Relaxed structures: amorphous SiO2/HfO2 with an oxide layer of 50% Mg and 50% Ta

Each slab has the added oxide between SiO2 below and HfO2 above. Learned potentials melted, quenched and relaxed it. DFT then relaxed only its middle, for up to 12 steps.

A slab (Hf24Mg4O110Si24Ta4), relaxed in r2SCAN:
166
Lattice="10.5 0 0 0 10.5 0 0 0 29" pbc="T T F"
O 9.397 2.346 5.252
O 0.727 4.237 5.285
O 8.346 4.826 5.259
O 1.41 1.772 5.721
Si 9.644 3.925 5.654
O 10.32 10.194 5.742
O 3.377 3.662 5.929
O 6.551 6.678 5.865
Si 10.37 1.303 6.038
Si 1.814 3.294 6.132
O 2.364 9.515 6.247
Si 7.235 5.285 6.375
O 6.019 4.172 6.52
O 4.699 8.564 6.471
Si 0.819 9.331 6.697
O 4.219 6.012 6.79
Si 4.443 4.417 6.913
Si 5.361 7.169 6.857
O 0.429 7.787 7.026
O 9.6 4.135 7.24
Si 3.451 9.07 7.375
O 9.992 1.498 7.619
O 1.483 3.366 7.73
O 7.773 5.666 7.885
O 2.749 7.837 8.212
O 0.869 9.965 8.197
O 4.112 3.984 8.438
Si 0.24 4.218 8.359
Si 1.226 7.245 8.374
O 5.928 7.349 8.385
O 4.053 10.207 8.378
O 0.948 5.666 8.47
Si 10.428 0.563 8.873
Si 7.042 6.409 9.126
O 9.037 0.108 9.6
O 6.372 0.159 9.67
Si 4.761 0.329 9.69
O 10.232 3.61 9.741
O 4.401 1.884 9.819
Si 3.818 3.372 9.905
O 0.921 7.69 9.879
O 0.818 1.239 10.04
O 8.193 7.124 10.038
O 6.349 5.396 10.139
O 2.251 3.388 10.351
Si 7.73 0.312 10.57
Si 0.823 2.741 10.575
O 4.102 10.112 10.978
O 4.421 4.185 11.139
O 7.737 1.737 11.362
Si 0.973 8.075 11.429
Si 8.866 6.952 11.496
Si 5.516 5.309 11.553
O 1.641 9.507 11.645
O 9.622 5.501 11.683
O 9.901 8.157 11.718
O 7.679 9.644 11.684
O 0.22 2.903 12.103
O 4.953 6.671 12.092
Si 2.959 10.284 12.107
O 1.622 7.022 12.469
O 6.503 4.57 12.626
O 2.615 1.246 12.669
Si 10.134 4.351 12.712
O 7.918 7.263 12.81
Hf 7.035 2.715 12.935
Si 7.932 8.982 13.143
O 5.333 1.895 13.361
Mg 4.877 7.998 13.394
O 3.696 9.604 13.425
O 1.013 4.717 13.514
O 8.911 4.036 13.695
Mg 1.375 2.264 13.796
Si 1.244 6.327 13.911
O 6.48 9.115 13.916
O 9.117 9.477 14.037
Hf 4.199 0.797 14.464
Mg 8.45 6.045 14.546
O 10.332 6.771 14.546
O 7.61 2.095 14.751
O 2.508 6.499 14.883
O 2.597 1.628 15.286
O 10.477 2.315 15.369
O 4.746 7.975 15.419
Mg 10.017 8.591 15.521
O 1.524 9.015 15.478
O 7.853 7.504 15.719
Ta 8.742 2.972 15.873
Ta 6.57 8.803 15.963
O 5.142 0.087 16.068
O 8.204 4.763 16.085
Ta 2.901 8.018 16.088
O 7.813 10.179 16.473
O 1.934 3.934 16.735
Hf 1.482 2.103 16.87
O 8.096 2.161 17.473
O 2.412 6.972 17.608
O 3.393 9.219 17.587
O 9.9 9.215 17.562
O 6.207 8.27 17.744
O 10.028 4.084 17.789
O 5.167 2.404 17.883
O 10.176 6.542 17.89
O 6.321 5.435 17.958
Ta 8.707 0.131 18.102
Hf 4.638 0.319 18.098
O 10.409 1.302 18.141
Hf 8.356 5.462 18.138
O 2.828 1.402 18.247
Hf 1.357 5.238 18.151
O 3.555 4.872 18.524
O 6.667 0.216 18.717
Si 5.078 5.328 18.949
Hf 6.633 2.444 19.283
Hf 10.18 8.017 19.308
Hf 9.901 2.852 19.4
Hf 3.524 2.965 19.385
O 1.421 3.475 19.442
Hf 2.97 8.12 19.371
O 8.158 3.96 19.491
Hf 6.543 8.677 19.632
O 1.346 9.12 19.631
O 8.54 9.341 19.605
O 8.335 6.773 19.747
O 4.656 9.358 19.734
O 4.904 6.711 19.82
O 8.498 1.398 19.884
O 5.306 4.018 19.923
O 1.418 6.503 19.898
O 4.843 1.432 20.005
O 3.157 2.521 21.52
O 6.657 2.523 21.521
O 10.151 2.525 21.522
O 3.156 7.772 21.532
O 6.658 7.775 21.533
O 10.15 7.776 21.534
O 3.159 5.247 21.724
O 6.661 5.248 21.725
O 10.159 5.249 21.728
O 3.159 10.494 21.717
O 6.66 10.495 21.721
O 10.158 10.496 21.721
Hf 1.409 1.11 22.003
Hf 4.91 1.109 22.003
Hf 8.408 1.113 22.006
Hf 1.409 6.362 22.017
Hf 4.911 6.361 22.017
Hf 8.409 6.365 22.02
Hf 3.159 3.772 23.106
Hf 6.66 3.772 23.108
Hf 10.159 3.773 23.109
Hf 3.159 9.028 23.112
Hf 6.659 9.027 23.115
Hf 10.158 9.029 23.116
O 1.408 2.479 23.474
O 4.909 2.478 23.475
O 8.407 2.48 23.481
O 1.412 4.92 23.54
O 4.909 4.919 23.539
O 8.411 4.921 23.541
O 1.406 7.733 23.487
O 4.908 7.732 23.489
O 8.406 7.733 23.495
O 1.41 10.175 23.534
O 4.908 10.175 23.535
O 8.409 10.176 23.537

A slab (Hf24Mg4O110Si24Ta4), relaxed in r2SCAN:
166
Lattice="10.5 0 0 0 10.5 0 0 0 29" pbc="T T F"
O 9.19 0.723 5.249
O 6.332 1.3 5.228
O 3.861 0.31 5.391
O 1.359 10.039 5.474
O 3.289 8.157 5.655
O 3.444 5.372 5.807
Si 7.74 1.018 6.002
Si 2.856 9.693 6.037
Si 10.483 0.13 6.12
Si 4.929 1.329 6.082
O 4.402 2.863 6.162
Si 3.821 6.833 6.434
O 5.456 6.79 6.451
O 7.414 4.981 6.721
O 1.947 3.514 6.807
Si 3.469 4.04 6.757
O 8.003 7.577 6.817
O 7.447 10.14 6.784
O 0.426 1.409 6.99
O 7.867 2.301 6.989
O 9.841 3.925 6.955
O 9.927 9.384 6.993
Si 6.879 6.454 7.146
Si 0.567 2.962 7.381
Si 8.284 3.799 7.417
Si 8.409 9.022 7.422
O 5.157 0.792 7.615
O 3.045 9.826 7.667
O 3.082 6.84 7.912
O 3.98 4.497 8.262
O 5.314 8.679 8.435
Si 4.472 10.071 8.441
O 6.716 6.516 8.765
O 0.556 2.949 8.999
O 8.104 3.951 9.008
O 8.279 9.181 9.014
Si 3.36 5.738 9.097
Si 5.669 7.494 9.534
O 2.167 4.981 9.889
O 4.414 6.576 10.04
O 4.148 10.472 9.97
O 2.803 2.263 10.102
Si 1.606 3.425 10.168
Si 8.056 3.972 10.602
Si 7.929 8.92 10.57
O 6.475 8.197 10.747
O 8.706 2.514 10.941
Si 3.553 1.11 10.958
O 6.513 3.862 11.143
O 9.045 7.939 11.228
O 7.808 10.415 11.206
O 8.731 5.271 11.322
O 0.96 3.323 11.59
O 4.817 1.806 11.678
Si 8.241 1.307 11.88
O 2.573 0.412 12.107
O 0.53 6.335 12.079
Si 9.412 6.571 12.052
Si 5.85 2.88 12.249
Mg 1.005 1.696 12.521
O 9.619 0.951 12.69
O 7.082 1.946 12.863
O 3.032 5.625 13.021
O 5.066 3.81 13.311
Si 1.593 6.367 13.296
O 8.974 6.804 13.605
O 1.753 7.893 13.816
O 4.273 8.806 13.826
Si 4.18 4.991 13.982
O 8.653 9.38 13.954
Ta 2.707 9.825 14.004
Si 9.68 0.105 14.113
O 1.108 2.595 14.216
O 0.764 10.342 14.198
O 3.428 0.962 14.592
O 0.985 5.578 14.634
O 5.143 6.092 14.65
Si 8.624 7.945 14.761
O 7.56 4.088 15.071
O 9.068 1.157 15.178
O 3.433 4.145 15.215
O 7.181 7.529 15.336
Ta 1.089 3.809 15.465
Hf 4.677 7.949 15.588
O 6.077 1.934 15.781
Ta 7.844 2.49 15.826
Mg 6.823 5.729 15.822
Mg 1.246 7.54 15.829
O 9.805 8.164 15.889
O 2.825 9.233 15.893
Hf 4.095 2.129 16.01
O 9.891 3.529 16.224
O 5.897 9.599 16.158
O 3.058 6.706 16.261
O 2.159 3.03 16.889
Hf 3.241 5.01 17.327
O 3.948 0.817 17.476
O 5.172 5.887 17.455
O 8.104 0.263 17.624
O 0.988 5.338 17.579
O 0.992 0.266 17.711
O 7.896 2.96 17.716
O 4.631 3.37 17.74
O 7.975 5.527 17.691
O 1.093 8.211 17.775
O 7.984 8.325 17.853
O 4.599 8.522 17.857
Ta 6.479 9.55 17.888
Hf 9.825 9.498 18.007
Hf 2.734 9.617 18.025
Hf 9.643 4.459 18.055
Mg 6.29 4.4 18.407
O 6.121 0.55 19.099
Hf 4.408 1.91 19.236
O 3.005 5.828 19.163
Hf 1.151 6.838 19.247
Hf 1.115 1.601 19.297
Hf 7.975 1.592 19.259
Hf 8.015 6.903 19.305
Hf 4.713 7.001 19.273
O 9.758 0.522 19.492
O 9.878 3.058 19.514
O 9.818 5.851 19.517
O 2.775 0.464 19.597
O 2.69 2.996 19.701
O 6.332 5.857 19.747
O 2.775 8.285 19.707
O 9.84 8.338 19.674
O 6.326 8.402 19.685
O 6.299 2.958 19.777
O 1.051 1.904 21.367
O 4.547 1.904 21.369
O 8.05 1.904 21.369
O 1.051 7.155 21.372
O 4.548 7.154 21.373
O 8.047 7.156 21.372
O 1.048 4.426 21.56
O 4.549 4.426 21.565
O 8.049 4.426 21.563
O 1.048 9.675 21.563
O 4.551 9.678 21.562
O 8.048 9.676 21.566
Hf 2.798 3.308 21.853
Hf 6.298 3.309 21.853
Hf 9.799 3.308 21.853
Hf 2.799 8.558 21.856
Hf 6.297 8.557 21.859
Hf 9.799 8.558 21.857
Hf 1.049 0.643 22.949
Hf 4.55 0.643 22.951
Hf 8.049 0.641 22.952
Hf 1.049 5.891 22.951
Hf 4.548 5.892 22.954
Hf 8.049 5.892 22.952
O 2.797 1.932 23.326
O 6.299 1.926 23.32
O 9.798 1.928 23.322
O 2.798 7.182 23.328
O 6.296 7.177 23.328
O 9.799 7.179 23.326
O 2.796 4.74 23.38
O 6.3 4.737 23.382
O 9.799 4.739 23.38
O 2.8 9.992 23.379
O 6.298 9.986 23.387
O 9.799 9.988 23.384

A slab (Hf24Mg4O110Si24Ta4), relaxed in r2SCAN:
166
Lattice="10.5 0 0 0 10.5 0 0 0 29" pbc="T T F"
O 3.067 4.83 5.366
O 4.667 7.1 5.434
O 5.625 4.54 5.485
O 2.52 8.545 5.561
O 5.421 1.825 5.746
O 1.335 2.779 5.775
O 0.708 10.421 5.818
Si 4.436 5.567 5.88
O 0.04 7.7 5.895
O 4.965 9.688 5.878
O 9.241 5.176 6.006
O 7.597 3.036 6.245
Si 4.02 8.399 6.17
O 3.071 0.876 6.267
Si 1.106 8.886 6.278
Si 1.522 1.25 6.381
Si 5.995 3.208 6.35
Si 2.011 4.146 6.407
Si 4.64 0.647 6.512
Si 10.241 6.297 6.673
O 1.077 5.396 6.861
Si 8.636 4.002 6.975
O 4.352 5.691 7.5
O 9.753 3.099 7.716
O 2.792 3.655 7.761
O 3.855 8.33 7.8
O 1.115 1.322 7.926
O 5.402 3.393 7.875
O 1.316 8.785 7.905
O 5.012 0.699 8.096
O 7.817 4.798 8.132
O 9.558 6.74 8.093
Si 4.153 4.334 8.359
Si 10.461 2.067 8.734
Si 2.661 8.774 8.822
Si 8.626 5.834 9.061
O 9.329 1.124 9.451
O 7.545 7.045 9.455
Si 4.802 0.057 9.567
O 3.223 10.07 9.617
O 5.734 9.2 9.73
O 3.77 4.547 9.861
O 2.47 7.56 9.919
O 0.764 2.736 9.973
Si 6.367 7.78 10.275
O 5.301 6.573 10.446
O 9.383 5.482 10.46
O 5.01 1.256 10.66
O 7.386 2.107 10.929
Si 8.727 1.215 10.981
Si 4.64 5.23 11.014
O 5.579 3.99 11.44
Si 0.828 2.267 11.543
Si 5.912 2.348 11.533
Si 2.467 7.123 11.472
O 8.473 10.216 11.54
O 1.392 0.687 11.76
Si 9.905 6.252 11.813
O 1.04 6.425 11.827
O 6.834 8.154 11.77
O 9.755 2.014 11.941
O 3.475 5.889 11.983
O 9.368 7.761 12.013
O 2.8 8.505 12.283
Si 8.177 8.838 12.342
O 1.679 3.27 12.372
Ta 2.213 10.127 13.05
O 5.807 2.128 13.103
O 9.615 5.321 13.091
O 3.523 0.846 13.364
Mg 1.983 4.774 13.43
O 7.921 9.069 13.905
O 0.667 9.465 14.053
O 2.441 6.544 14.363
Hf 4.45 2.177 14.56
O 3.387 3.927 14.697
Si 9.768 5.165 14.731
O 5.894 5.333 14.679
Mg 0.905 7.597 14.862
O 0.687 4.411 14.978
O 8.489 4.303 15.247
O 2.8 9.781 15.196
O 1.301 1.588 15.316
O 5.468 10.47 15.311
Hf 4.043 5.973 15.358
O 9.761 6.657 15.371
Hf 7.451 9.845 15.644
O 9.325 0.17 15.651
O 6.036 2.661 15.81
O 4.645 7.923 15.761
Ta 0.687 10.454 15.838
Si 4.251 9.498 15.885
Ta 6.776 4.43 16.052
Hf 1.903 3.333 16.39
O 3.672 2.064 16.532
O 1.11 8.465 16.75
O 2.67 5.495 16.874
O 7.382 8.441 16.984
O 5.107 5.151 17.074
O 0.002 3.207 17.327
O 7.548 5.733 17.424
Mg 9.075 7.085 17.35
O 4.208 10.063 17.431
O 7.372 0.555 17.474
O 0.366 0.559 17.647
Hf 5.375 1.622 17.725
O 7.369 3.12 17.772
O 0.283 6.028 17.82
Ta 1.894 7.04 17.931
Mg 5.861 7.029 17.876
Hf 9.089 1.917 18
O 3.825 7.333 18.244
O 2.209 3.548 18.417
O 9.295 8.6 18.771
O 4.937 3.069 18.906
Hf 3.949 4.747 18.867
Hf 7.467 9.592 19.021
Hf 0.382 4.417 19.082
Hf 7.559 4.594 19.197
Hf 0.452 9.795 19.211
O 1.884 8.345 19.338
O 5.872 8.451 19.267
Hf 3.919 9.252 19.267
O 5.64 0.481 19.484
O 9.222 3.2 19.498
O 2.28 0.262 19.63
O 9.139 0.544 19.575
O 5.763 5.641 19.576
O 9.138 5.72 19.631
O 2.127 5.752 19.573
O 0.436 4.557 21.24
O 3.934 4.555 21.241
O 7.433 4.556 21.24
O 0.435 9.807 21.238
O 3.934 9.805 21.239
O 7.435 9.806 21.237
O 0.436 1.834 21.433
O 3.936 1.833 21.434
O 7.435 1.833 21.432
O 0.436 7.083 21.434
O 3.935 7.082 21.436
O 7.436 7.082 21.433
Hf 2.185 0.72 21.723
Hf 5.685 0.72 21.722
Hf 9.186 0.721 21.721
Hf 2.184 5.969 21.725
Hf 5.685 5.969 21.725
Hf 9.186 5.97 21.724
Hf 0.436 3.305 22.823
Hf 3.936 3.305 22.824
Hf 7.435 3.305 22.823
Hf 0.436 8.556 22.823
Hf 3.937 8.555 22.824
Hf 7.436 8.555 22.82
O 2.186 2.158 23.247
O 5.685 2.159 23.247
O 9.185 2.158 23.246
O 2.183 4.6 23.2
O 5.685 4.601 23.199
O 9.185 4.598 23.196
O 2.185 7.409 23.249
O 5.687 7.41 23.247
O 9.186 7.408 23.248
O 9.184 9.849 23.194
O 2.183 9.85 23.197
O 5.686 9.851 23.196

A slab (Hf24Mg4O110Si24Ta4), relaxed in r2SCAN:
166
Lattice="10.5 0 0 0 10.5 0 0 0 29" pbc="T T F"
O 4.816 9.271 5.302
O 5.303 1.534 5.428
O 2.946 6.941 5.525
O 7.318 10.379 5.513
O 1.127 8.597 5.616
O 5.71 4.229 5.729
Si 5.718 0.02 5.876
O 1.994 0.681 5.946
O 5.503 6.865 6.01
Si 4.252 7.87 6.018
O 0.053 6.23 6.093
O 7.854 5.862 6.228
Si 1.434 7.113 6.211
O 9.991 10.393 6.219
Si 5.011 2.874 6.311
O 3.381 3.003 6.276
O 0.699 2.908 6.386
Si 1.025 9.971 6.445
Si 8.499 0.38 6.525
O 8.59 2.023 6.503
Si 6.28 5.552 6.517
Si 2.096 2.129 6.702
Si 9.253 5.872 7.06
Si 9.8 2.844 7.233
O 5.594 0.103 7.499
O 3.852 8.416 7.485
O 9.397 4.352 7.599
O 1.685 7.072 7.831
O 5.571 2.79 7.855
O 1.512 9.627 7.975
O 8.112 10.235 7.969
O 6.005 5.307 8.118
O 2.183 1.842 8.306
O 9.069 6.907 8.324
Si 2.499 8.381 8.367
O 10.091 1.973 8.569
Si 6.66 10.375 8.681
Si 5.738 3.947 8.994
Si 0.971 1.74 9.408
O 6.63 9.022 9.676
Si 9.604 6.991 9.827
O 7.135 3.957 9.913
O 2.781 8.394 9.918
O 6.134 0.776 9.988
O 4.421 4.118 9.95
O 0.373 5.97 9.967
O 10.013 8.528 10.149
O 0.929 0.377 10.331
O 1.138 3.087 10.262
Si 0.671 4.562 10.746
O 8.358 6.383 10.671
Si 8.095 4.801 10.957
O 4.277 6.503 11.032
Si 6.075 9.901 10.969
Si 10.391 9.82 11.066
O 9.617 4.192 11.219
Si 3.764 4.955 11.207
Si 3.637 7.977 11.223
O 9.158 0.306 11.385
O 2.144 4.952 11.386
O 4.719 9.159 11.476
O 6.894 10.254 12.327
O 7.321 4.814 12.383
O 2.566 7.882 12.411
O 0.284 9.09 12.509
Si 8.181 0.739 12.608
O 7.702 2.279 12.554
O 4.353 4.344 12.591
Si 1.156 7.825 13.173
O 0.361 6.375 13.258
Si 7.589 3.624 13.449
O 8.989 0.645 14.004
O 9.045 4.039 14.147
O 6.32 3.544 14.441
Ta 4.738 4.962 14.351
O 3.305 6.148 14.457
O 5.975 6.401 14.617
O 8.992 7.419 14.64
O 1.335 8.23 14.723
Mg 9.529 9.338 14.729
Ta 9.786 5.701 14.811
O 7.439 9.209 15.103
Ta 7.168 7.514 15.635
Hf 9.755 1.695 15.772
O 4.081 3.975 15.775
O 4.298 1.058 15.875
Mg 6.051 1.975 15.916
O 0.81 2.842 15.862
Hf 2.803 7.462 15.871
O 4.387 8.57 15.939
O 0.192 10.391 15.873
Mg 2.709 2.226 16.035
O 0.508 5.636 16.215
O 8.271 5.743 16.151
O 7.987 2.594 16.274
Hf 4.194 10.11 17.26
O 6.792 8.034 17.386
O 2.376 0.753 17.546
O 5.822 3.103 17.535
O 2.797 6.064 17.479
O 2.27 8.695 17.458
O 6.109 0.352 17.636
Hf 7.574 4.278 17.562
O 5.947 5.631 17.617
O 9.633 1.031 17.717
O 2.529 3.431 17.71
O 9.425 8.729 17.688
O 9.611 3.935 17.863
Ta 0.907 4.482 17.869
Hf 0.613 9.911 17.881
Hf 4.316 4.474 18.006
Mg 7.708 9.749 18.169
O 4.416 8.31 18.9
Hf 6.085 7.126 19.102
Hf 2.618 7.362 19.13
Hf 6.008 1.747 19.153
Hf 2.54 1.88 19.223
Hf 9.423 2.175 19.289
O 7.637 3.134 19.287
O 0.836 5.742 19.293
O 7.978 5.838 19.269
Hf 9.36 7.433 19.256
O 0.813 3.098 19.37
O 0.784 8.303 19.419
O 4.225 0.524 19.505
O 4.281 3.06 19.472
O 0.819 0.532 19.642
O 4.27 5.813 19.627
O 7.824 0.641 19.652
O 7.689 8.368 19.699
O 6.044 1.647 21.259
O 9.549 1.646 21.264
O 2.548 1.65 21.258
O 2.55 6.9 21.266
O 6.046 6.897 21.268
O 9.546 6.896 21.268
O 2.543 4.374 21.46
O 6.045 4.372 21.46
O 9.549 4.369 21.459
O 2.544 9.625 21.463
O 6.047 9.619 21.458
O 9.546 9.621 21.455
Hf 0.795 0.237 21.745
Hf 4.297 0.234 21.746
Hf 7.795 0.235 21.745
Hf 0.796 5.485 21.753
Hf 4.295 5.487 21.753
Hf 7.798 5.486 21.75
Hf 2.545 2.897 22.845
Hf 6.044 2.899 22.843
Hf 9.546 2.9 22.846
Hf 2.545 8.15 22.85
Hf 9.546 8.152 22.847
Hf 6.047 8.148 22.85
O 0.803 1.604 23.218
O 4.297 1.604 23.217
O 7.789 1.607 23.215
O 0.802 6.857 23.222
O 4.296 6.854 23.227
O 7.798 6.856 23.224
O 0.794 4.044 23.278
O 4.292 4.044 23.274
O 7.797 4.046 23.27
O 0.791 9.297 23.272
O 4.297 9.294 23.271
O 7.797 9.298 23.271

A slab (Hf24Mg4O110Si24Ta4), relaxed in r2SCAN:
166
Lattice="10.5 0 0 0 10.5 0 0 0 29" pbc="T T F"
O 3.835 1.949 5.305
O 5.42 7.312 5.303
O 4.566 9.791 5.387
O 7.179 9.641 5.465
O 4.214 4.76 5.552
O 2.009 0.063 5.738
O 2.869 7.014 5.843
O 0.617 8.298 5.795
O 9.753 10.49 5.797
Si 3.579 0.453 5.948
O 0.619 5.64 5.931
Si 5.799 8.831 5.87
Si 4.319 6.324 6.047
O 7.817 1.751 6.154
Si 3.627 3.347 6.151
Si 8.202 0.136 6.277
O 2.006 3.444 6.328
Si 0.658 9.84 6.293
O 9.778 3.491 6.439
Si 1.352 7.005 6.391
Si 0.667 4.243 6.761
Si 8.435 2.931 7.139
O 3.978 0.544 7.526
O 4.425 3.103 7.546
O 5.976 8.555 7.463
O 4.625 6.351 7.65
O 7.401 4.099 7.662
O 0.725 9.852 7.902
O 8.092 10.269 7.872
O 1.272 7.04 8.024
Si 4.677 1.736 8.385
O 0.771 4.534 8.359
O 8.822 2.155 8.506
Si 5.634 7.336 8.476
O 6.238 1.427 8.709
Si 7.788 0.97 8.92
O 6.863 6.361 8.925
Si 1.035 8.459 8.871
Si 6.849 4.752 9.047
O 5.366 4.359 9.531
O 4.985 8.063 9.705
O 4.014 2.139 9.839
O 10.213 8.295 9.769
O 2.365 8.402 9.849
Si 1.103 4.682 9.927
O 2.713 4.489 9.964
Si 4.082 3.713 10.28
O 7.826 4.411 10.285
O 7.917 0.649 10.521
O 0.336 3.5 10.71
O 0.664 6.062 10.672
Si 3.716 8.008 10.667
Si 10.188 7.333 11.113
O 8.663 6.749 11.327
O 3.971 6.631 11.534
Si 8.004 5.308 11.632
O 4.022 9.253 11.62
O 4.372 4.034 11.861
Si 8.208 0.979 12.096
O 9.596 1.834 12.197
Si 10.271 3.345 12.228
O 6.496 5.642 12.279
Si 4.852 5.512 12.371
O 0.118 8.184 12.362
O 9.063 4.438 12.5
O 2.772 0.571 12.935
O 7.057 1.8 12.943
O 8.308 10.086 12.985
Si 3.574 9.673 13.08
O 1.081 3.6 13.185
Mg 10.253 9.727 13.428
O 2.452 8.621 13.667
O 4.332 5.616 13.92
Mg 6.808 9.098 13.876
O 4.916 9.647 13.983
O 0.398 0.964 14.409
O 3.615 2.686 14.423
Hf 2.516 4.393 14.466
Ta 2.229 1.345 14.582
Ta 7.262 2.243 14.818
O 8.904 3.068 14.79
O 1.519 6.165 14.836
O 6.15 3.619 15.237
O 0.052 8.811 15.197
Ta 1.86 7.877 15.282
O 6.253 8.058 15.517
O 2.966 0.047 15.65
O 1.513 3.057 15.723
O 5.78 0.926 15.878
Hf 5.166 6.122 15.941
O 3.619 7.81 15.918
O 8.273 1.103 16.126
Hf 10.163 2.187 16.224
Mg 4.68 2.697 16.169
Hf 4.844 9.622 16.175
O 3.611 4.665 16.3
O 6.931 5.694 16.732
Si 10.294 9.411 16.724
O 0.212 0.412 16.952
Mg 7.555 7.637 17.316
O 1.183 8.576 17.299
O 8.85 9.108 17.298
O 9.085 3.318 17.543
O 1.199 5.613 17.843
O 4.868 6.688 17.8
O 6.308 9.456 17.768
Hf 7.438 0.718 17.921
O 3.815 2.384 17.914
O 6.564 2.641 18.001
Hf 2.266 3.938 18.002
O 0.872 2.518 18.062
O 3.728 9.681 18.064
Hf 7.722 4.589 18.246
O 8.792 6.381 18.387
Ta 2.069 9.068 19.023
O 8.79 1.083 19.239
Hf 5.093 2.722 19.365
O 3.691 4.399 19.438
Hf 10.465 5.92 19.377
Hf 10.009 2.652 19.487
Hf 5.195 9.292 19.476
Hf 4.599 6.171 19.63
O 1.566 0.142 19.747
O 5.936 0.734 19.758
O 6.215 4.494 19.759
O 9.006 4.327 19.855
O 6.216 7.639 19.937
O 0.975 7.696 19.877
O 3.542 7.978 19.863
O 1.089 4.17 19.961
O 5.144 2.474 21.586
O 10.398 2.458 21.587
O 5.147 5.964 21.586
O 10.402 5.961 21.588
O 5.146 9.462 21.579
O 10.395 9.467 21.582
O 2.423 2.468 21.785
O 7.672 2.468 21.781
O 2.425 5.965 21.782
O 7.677 5.962 21.775
O 2.422 9.467 21.774
O 7.669 9.463 21.785
Hf 1.307 0.716 22.068
Hf 6.56 0.716 22.067
Hf 1.31 4.216 22.073
Hf 6.556 4.216 22.071
Hf 1.31 7.716 22.066
Hf 6.559 7.711 22.067
Hf 3.893 2.467 23.172
Hf 9.144 2.463 23.169
Hf 3.895 5.966 23.171
Hf 9.143 5.962 23.169
Hf 3.893 9.465 23.162
Hf 9.146 9.463 23.167
O 5.186 0.717 23.534
O 10.437 0.711 23.541
O 5.187 4.219 23.546
O 10.436 4.211 23.543
O 5.187 7.716 23.538
O 10.437 7.718 23.535
O 2.746 0.714 23.593
O 7.997 0.717 23.595
O 2.746 4.219 23.602
O 7.995 4.216 23.597
O 2.746 7.72 23.592
O 7.997 7.709 23.595
